Relaxed surfaces of MnTiO4 (P21/m)

Miller indices refer to the conventional cell with roughly a = 9.4 Å, b = 2.9 Å, c = 4.7 Å, beta = 90.2°. A slab's termination, or an adsorbate's site, needn't be the most stable one. Unless it was free, the lattice is the bulk crystal's, which may come from another functional.

A (100) slab with H added as an adsorbate (1 H, 8 Mn, 32 O and 8 Ti atoms, net moment 1 μB), relaxed in r2SCAN+U with the first 16 atoms held:
49
Lattice="5.8473 0 0 0 9.3958 0 0 0 23.3745" pbc="T T F"
O 2.186 1.706 6.081
O 5.11 1.712 6.081
O 2.187 6.398 6.082
O 5.111 6.402 6.082
Ti 0.726 2.198 7.075
Ti 3.648 2.198 7.075
Ti 0.726 6.892 7.077
Ti 3.648 6.892 7.074
O 2.186 3.388 7.821
O 5.109 3.387 7.823
O 2.186 8.084 7.819
O 5.11 8.084 7.818
O 0.725 0.89 8.413
O 3.647 0.889 8.413
O 0.725 5.588 8.417
O 3.649 5.588 8.418
Mn 2.181 4.607 9.179
Mn 5.104 4.604 9.178
Mn 2.183 9.304 9.208
Mn 5.122 9.313 9.197
O 0.718 3.769 10.07
O 3.639 3.766 10.077
O 0.725 8.45 10.114
O 3.653 8.503 10.118
O 5.25 1.057 10.728
O 2.115 0.98 10.821
O 2.171 5.7 10.783
O 5.092 5.696 10.784
Mn 0.668 0.186 11.682
Mn 3.645 0.219 11.703
Mn 0.702 4.847 11.656
Mn 3.631 4.85 11.663
O 5.088 3.849 12.426
O 2.162 3.873 12.428
O 5.108 8.562 12.551
O 2.032 8.575 12.829
O 0.701 1.401 13.106
O 0.683 6.035 13.053
O 3.614 6.037 13.072
O 3.582 1.392 13.18
H 2.09 9.277 13.506
Ti 2.158 2.648 13.826
Ti 5.069 2.61 13.824
Ti 5.059 7.223 13.803
Ti 2.12 7.015 14.028
O 0.682 3.127 14.815
O 3.616 3.217 14.784
O 3.6 7.629 14.892
O 0.647 7.511 14.964

A (100) slab with H added as an adsorbate (1 H, 8 Mn, 32 O and 8 Ti atoms, net moment 1 μB), relaxed in r2SCAN+U with the first 16 atoms held:
49
Lattice="5.8473 0 0 0 9.3958 0 0 0 23.3745" pbc="T T F"
O 2.186 1.706 6.081
O 5.11 1.712 6.081
O 2.187 6.398 6.082
O 5.111 6.402 6.082
Ti 0.726 2.198 7.075
Ti 3.648 2.198 7.075
Ti 0.726 6.892 7.077
Ti 3.648 6.892 7.074
O 2.186 3.388 7.821
O 5.109 3.387 7.823
O 2.186 8.084 7.819
O 5.11 8.084 7.818
O 0.725 0.89 8.413
O 3.647 0.889 8.413
O 0.725 5.588 8.417
O 3.649 5.588 8.418
Mn 2.177 4.612 9.209
Mn 5.118 4.611 9.209
Mn 2.188 9.303 9.173
Mn 5.108 9.303 9.172
O 0.725 3.738 10.089
O 3.648 3.794 10.111
O 0.724 8.455 10.066
O 3.648 8.467 10.086
O 2.185 0.981 10.8
O 5.113 0.981 10.8
O 2.08 5.701 10.775
O 5.213 5.698 10.779
Mn 0.725 0.101 11.646
Mn 3.649 0.135 11.681
Mn 0.727 4.841 11.683
Mn 3.65 4.877 11.702
O 2.19 8.539 12.436
O 5.108 8.539 12.437
O 2.115 3.766 12.55
O 5.19 3.763 12.554
O 0.727 1.303 13.068
O 3.651 1.342 13.126
O 3.65 6.048 13.145
O 0.727 6.064 13.088
Ti 2.125 2.468 13.758
Ti 5.175 2.466 13.758
Ti 2.188 7.254 13.808
Ti 5.109 7.256 13.811
O 0.726 7.751 14.816
O 3.649 7.79 14.805
O 0.728 2.933 14.863
O 3.65 2.938 14.973
H 3.648 3.603 15.665

A (100) slab with H added as an adsorbate (1 H, 8 Mn, 32 O and 8 Ti atoms, net moment 1 μB), relaxed in r2SCAN+U with the first 16 atoms held:
49
Lattice="5.8473 0 0 0 9.3958 0 0 0 23.3745" pbc="T T F"
O 2.186 1.706 6.081
O 5.11 1.712 6.081
O 2.187 6.398 6.082
O 5.111 6.402 6.082
Ti 0.726 2.198 7.075
Ti 3.648 2.198 7.075
Ti 0.726 6.892 7.077
Ti 3.648 6.892 7.074
O 2.186 3.388 7.821
O 5.109 3.387 7.823
O 2.186 8.084 7.819
O 5.11 8.084 7.818
O 0.725 0.89 8.413
O 3.647 0.889 8.413
O 0.725 5.588 8.417
O 3.649 5.588 8.418
Mn 2.187 4.613 9.205
Mn 5.11 4.604 9.203
Mn 2.185 9.305 9.178
Mn 5.109 9.299 9.173
O 0.713 3.765 10.094
O 3.661 3.765 10.093
O 0.729 8.455 10.073
O 3.642 8.455 10.073
O 2.186 0.984 10.838
O 5.109 0.963 10.795
O 2.187 5.687 10.772
O 5.11 5.682 10.813
Mn 0.706 0.097 11.671
Mn 3.666 0.097 11.671
Mn 0.711 4.854 11.697
Mn 3.663 4.854 11.697
O 2.187 3.762 12.412
O 5.109 8.491 12.416
O 2.186 8.544 12.464
O 5.111 3.748 12.71
O 0.629 1.305 13.108
O 3.744 1.305 13.107
O 0.729 6.048 13.118
O 3.644 6.048 13.118
Ti 2.187 2.331 13.477
Ti 2.187 7.239 13.824
Ti 5.11 7.237 13.827
Ti 5.111 2.543 13.99
O 0.722 7.766 14.814
O 3.65 7.769 14.813
O 0.974 2.933 14.903
O 3.399 2.933 14.903
H 2.186 3.093 15.27

A (100) slab with H added as an adsorbate (1 H, 8 Mn, 32 O and 8 Ti atoms, net moment 1 μB), relaxed in r2SCAN+U with the first 16 atoms held:
49
Lattice="5.8473 0 0 0 9.3958 0 0 0 23.3745" pbc="T T F"
O 2.186 1.706 6.081
O 5.11 1.712 6.081
O 2.187 6.398 6.082
O 5.111 6.402 6.082
Ti 0.726 2.198 7.075
Ti 3.648 2.198 7.075
Ti 0.726 6.892 7.077
Ti 3.648 6.892 7.074
O 2.186 3.388 7.821
O 5.109 3.387 7.823
O 2.186 8.084 7.819
O 5.11 8.084 7.818
O 0.725 0.89 8.413
O 3.647 0.889 8.413
O 0.725 5.588 8.417
O 3.649 5.588 8.418
Mn 2.192 4.617 9.199
Mn 5.106 4.615 9.199
Mn 2.185 9.298 9.181
Mn 5.109 9.298 9.181
O 3.648 3.725 10.074
O 0.726 3.798 10.115
O 0.723 8.459 10.079
O 3.647 8.467 10.076
O 2.179 0.982 10.815
O 5.113 0.982 10.815
O 2.299 5.697 10.76
O 5.004 5.692 10.767
Mn 3.646 4.78 11.638
Mn 0.722 0.142 11.687
Mn 3.646 0.147 11.689
Mn 0.721 4.861 11.702
O 2.261 3.797 12.522
O 5.02 3.791 12.527
O 2.185 8.504 12.458
O 5.106 8.505 12.46
O 0.721 1.283 13.107
O 3.643 1.279 13.098
O 3.647 6.086 13.063
O 0.72 6.102 13.183
Ti 2.24 7.203 13.735
Ti 5.046 7.204 13.737
Ti 2.192 2.526 13.82
Ti 5.091 2.524 13.825
O 0.721 3 14.82
O 3.642 7.773 14.793
O 3.64 2.924 14.883
O 0.723 7.738 14.953
H 0.727 8.471 15.576

A (100) slab with H added as an adsorbate (1 H, 8 Mn, 32 O and 8 Ti atoms, net moment 1 μB), relaxed in r2SCAN+U with the first 16 atoms held:
49
Lattice="5.8473 0 0 0 9.3958 0 0 0 23.3745" pbc="T T F"
O 2.186 1.706 6.081
O 5.11 1.712 6.081
O 2.187 6.398 6.082
O 5.111 6.402 6.082
Ti 0.726 2.198 7.075
Ti 3.648 2.198 7.075
Ti 0.726 6.892 7.077
Ti 3.648 6.892 7.074
O 2.186 3.388 7.821
O 5.109 3.387 7.823
O 2.186 8.084 7.819
O 5.11 8.084 7.818
O 0.725 0.89 8.413
O 3.647 0.889 8.413
O 0.725 5.588 8.417
O 3.649 5.588 8.418
Mn 2.176 4.616 9.2
Mn 5.12 4.614 9.199
Mn 2.186 9.299 9.181
Mn 5.11 9.299 9.181
O 0.725 3.739 10.095
O 3.648 3.774 10.091
O 0.725 8.464 10.074
O 3.648 8.465 10.082
O 2.185 0.986 10.813
O 5.113 0.986 10.812
O 2.081 5.693 10.768
O 5.212 5.691 10.771
Mn 0.725 0.143 11.682
Mn 3.649 0.155 11.687
Mn 0.725 4.81 11.678
Mn 3.649 4.819 11.661
O 2.105 3.8 12.534
O 5.197 3.799 12.537
O 2.192 8.512 12.459
O 5.107 8.511 12.458
O 0.726 1.266 13.106
O 3.65 1.311 13.09
O 3.649 6.088 13.073
O 0.726 6.102 13.159
Ti 2.242 7.209 13.732
Ti 5.056 7.206 13.73
Ti 2.18 2.525 13.828
Ti 5.122 2.524 13.829
O 3.65 3.015 14.821
O 3.649 7.78 14.787
O 0.728 2.888 14.901
O 0.725 7.731 14.948
H 0.724 8.446 15.591

A (100) slab with H added as an adsorbate (1 H, 8 Mn, 32 O and 8 Ti atoms, net moment 1 μB), relaxed in r2SCAN+U with the first 16 atoms held:
49
Lattice="5.8473 0 0 0 9.3958 0 0 0 23.3745" pbc="T T F"
O 2.186 1.706 6.081
O 5.11 1.712 6.081
O 2.187 6.398 6.082
O 5.111 6.402 6.082
Ti 0.726 2.198 7.075
Ti 3.648 2.198 7.075
Ti 0.726 6.892 7.077
Ti 3.648 6.892 7.074
O 2.186 3.388 7.821
O 5.109 3.387 7.823
O 2.186 8.084 7.819
O 5.11 8.084 7.818
O 0.725 0.89 8.413
O 3.647 0.889 8.413
O 0.725 5.588 8.417
O 3.649 5.588 8.418
Mn 2.199 4.605 9.172
Mn 5.109 4.604 9.171
Mn 2.185 9.296 9.208
Mn 5.097 9.311 9.211
O 0.734 3.725 10.042
O 3.655 3.765 10.062
O 3.645 8.412 10.068
O 0.72 8.474 10.097
O 2.251 0.943 10.832
O 4.976 0.985 10.759
O 2.179 5.637 10.847
O 5.152 5.637 10.845
Mn 0.744 4.688 11.636
Mn 0.76 0.102 11.745
Mn 3.67 0.075 11.678
Mn 3.67 4.782 11.698
O 2.23 3.72 12.38
O 5.112 3.715 12.377
O 2.333 8.346 12.549
O 5.116 8.437 12.501
O 3.675 1.299 13.085
O 0.764 1.277 13.247
O 3.702 5.926 13.17
O 0.758 5.719 13.282
Ti 2.22 2.492 13.802
Ti 5.134 2.488 13.799
Ti 2.299 7.186 13.887
Ti 5.111 7.226 13.86
H 0.745 4.983 13.952
O 0.753 3.309 14.635
O 3.681 2.981 14.819
O 0.76 7.607 14.825
O 3.717 7.711 14.908

A (100) slab with H added as an adsorbate (1 H, 8 Mn, 32 O and 8 Ti atoms, net moment 1 μB), relaxed in r2SCAN+U with the first 16 atoms held:
49
Lattice="5.8473 0 0 0 9.3958 0 0 0 23.3745" pbc="T T F"
O 2.186 1.706 6.081
O 5.11 1.712 6.081
O 2.187 6.398 6.082
O 5.111 6.402 6.082
Ti 0.726 2.198 7.075
Ti 3.648 2.198 7.075
Ti 0.726 6.892 7.077
Ti 3.648 6.892 7.074
O 2.186 3.388 7.821
O 5.109 3.387 7.823
O 2.186 8.084 7.819
O 5.11 8.084 7.818
O 0.725 0.89 8.413
O 3.647 0.889 8.413
O 0.725 5.588 8.417
O 3.649 5.588 8.418
Mn 2.194 4.605 9.174
Mn 5.104 4.604 9.174
Mn 2.176 9.305 9.207
Mn 5.118 9.302 9.206
O 0.726 3.73 10.043
O 3.649 3.765 10.068
O 0.725 8.412 10.074
O 3.648 8.463 10.085
O 2.072 0.96 10.789
O 5.214 0.952 10.801
O 2.163 5.644 10.843
O 5.136 5.644 10.843
Mn 0.727 4.694 11.636
Mn 0.73 0.061 11.694
Mn 3.654 0.103 11.694
Mn 3.65 4.798 11.704
O 2.211 3.731 12.387
O 5.09 3.732 12.388
O 2.109 8.382 12.513
O 5.217 8.365 12.521
O 3.656 1.293 13.114
O 0.73 1.275 13.166
O 3.651 5.968 13.165
O 0.729 5.715 13.284
Ti 2.197 2.481 13.788
Ti 5.102 2.483 13.791
Ti 2.229 7.222 13.878
Ti 5.083 7.216 13.884
H 0.731 4.991 13.959
O 0.73 3.237 14.661
O 3.652 3.022 14.791
O 3.652 7.816 14.838
O 0.734 7.522 14.903

A (100) slab with H added as an adsorbate (1 H, 8 Mn, 32 O and 8 Ti atoms, net moment 1 μB), relaxed in r2SCAN+U with the first 16 atoms held:
49
Lattice="5.8473 0 0 0 9.3958 0 0 0 23.3745" pbc="T T F"
O 2.186 1.706 6.081
O 5.11 1.712 6.081
O 2.187 6.398 6.082
O 5.111 6.402 6.082
Ti 0.726 2.198 7.075
Ti 3.648 2.198 7.075
Ti 0.726 6.892 7.077
Ti 3.648 6.892 7.074
O 2.186 3.388 7.821
O 5.109 3.387 7.823
O 2.186 8.084 7.819
O 5.11 8.084 7.818
O 0.725 0.89 8.413
O 3.647 0.889 8.413
O 0.725 5.588 8.417
O 3.649 5.588 8.418
Mn 2.185 4.606 9.177
Mn 5.112 4.606 9.177
Mn 2.195 9.309 9.205
Mn 5.1 9.309 9.204
O 0.725 3.771 10.092
O 3.648 3.758 10.071
O 3.648 8.436 10.085
O 0.724 8.493 10.107
O 2.29 1.002 10.774
O 5.004 1.003 10.772
O 2.189 5.68 10.802
O 5.108 5.68 10.803
Mn 3.649 0.144 11.679
Mn 0.725 0.182 11.696
Mn 0.725 4.835 11.685
Mn 3.649 4.802 11.651
O 2.184 3.844 12.441
O 5.113 3.844 12.441
O 2.264 8.464 12.549
O 5.037 8.465 12.546
O 0.726 1.352 13.141
O 3.649 1.367 13.085
O 0.725 6.043 13.133
O 3.649 6.007 13.068
Ti 2.186 2.556 13.81
Ti 5.112 2.557 13.811
Ti 2.251 7.172 13.758
Ti 5.048 7.171 13.755
O 3.649 3.046 14.82
O 0.725 3.087 14.808
O 3.65 7.638 14.861
O 0.724 7.647 14.968
H 0.721 8.338 15.634

A (100) slab (8 Mn, 32 O and 8 Ti atoms), relaxed in r2SCAN+U with the first 16 atoms held:
48
Lattice="5.8473 0 0 0 9.3958 0 0 0 23.3745" pbc="T T F"
O 2.186 1.706 6.081
O 5.11 1.712 6.081
O 2.187 6.398 6.082
O 5.111 6.402 6.082
Ti 0.726 2.198 7.075
Ti 3.648 2.198 7.075
Ti 0.726 6.892 7.077
Ti 3.648 6.892 7.074
O 2.186 3.388 7.821
O 5.109 3.387 7.823
O 2.186 8.084 7.819
O 5.11 8.084 7.818
O 0.725 0.89 8.413
O 3.647 0.889 8.413
O 0.725 5.588 8.417
O 3.649 5.588 8.418
Mn 2.186 4.605 9.192
Mn 5.11 4.605 9.192
Mn 2.186 9.302 9.189
Mn 5.11 9.302 9.188
O 0.725 3.771 10.088
O 3.648 3.771 10.089
O 0.724 8.468 10.084
O 3.648 8.468 10.084
O 2.186 1 10.788
O 5.11 1 10.788
O 2.187 5.7 10.79
O 5.109 5.7 10.79
Mn 0.724 0.164 11.685
Mn 3.648 0.167 11.683
Mn 0.725 4.867 11.687
Mn 3.648 4.866 11.687
O 2.186 3.881 12.46
O 5.11 3.881 12.46
O 2.185 8.577 12.458
O 5.11 8.577 12.458
O 0.725 1.382 13.056
O 3.648 1.385 13.052
O 0.725 6.083 13.056
O 3.649 6.084 13.061
Ti 2.186 2.574 13.798
Ti 5.11 2.575 13.799
Ti 2.186 7.276 13.802
Ti 5.109 7.275 13.802
O 0.724 3.066 14.791
O 3.648 3.065 14.792
O 0.724 7.759 14.799
O 3.648 7.776 14.791
